Relaxed crystal structures

Sc4Ag3In (R-3m), relaxed in r2SCAN:
{"group": "R-3m", "cell": {"a": 4.883, "c": 23.906}, "sites": [["Sc", "6c", 0, 0, 0.1213], ["Sc", "6c", 0, 0, 0.3718], ["Ag", "3a", 0, 0, 0], ["Ag", "6c", 0, 0, 0.2477], ["In", "3b", 0, 0, 0.5]]}

Sc2Mg3Hg3 (R3m), relaxed in r2SCAN:
{"group": "R3m", "cell": {"a": 4.887, "c": 24.067}, "sites": [["Sc", "3a", 0, 0, 0], ["Sc", "3a", 0, 0, 0.487], ["Mg", "3a", 0, 0, 0.2391], ["Mg", "3a", 0, 0, 0.6165], ["Mg", "3a", 0, 0, 0.7446], ["Hg", "3a", 0, 0, 0.1197], ["Hg", "3a", 0, 0, 0.359], ["Hg", "3a", 0, 0, 0.8769]]}

Sc2Mg3Hg3 (P63/mcm), relaxed in r2SCAN:
{"group": "P6_3/mcm", "cell": {"a": 8.28, "c": 6.083}, "sites": [["Sc", "4d", "1/3", "2/3", 0], ["Mg", "6g", 0.2713, 0, 0.25], ["Hg", "6g", 0.6205, 0, 0.25]]}

Sc4Ag3Al (P4/mmm), relaxed in r2SCAN:
{"group": "P4/mmm", "cell": {"a": 3.416, "c": 13.573}, "sites": [["Sc", "2g", 0, 0, 0.1253], ["Sc", "2g", 0, 0, 0.3752], ["Ag", "1c", 0.5, 0.5, 0], ["Ag", "2h", 0.5, 0.5, 0.2539], ["Al", "1d", 0.5, 0.5, 0.5]]}
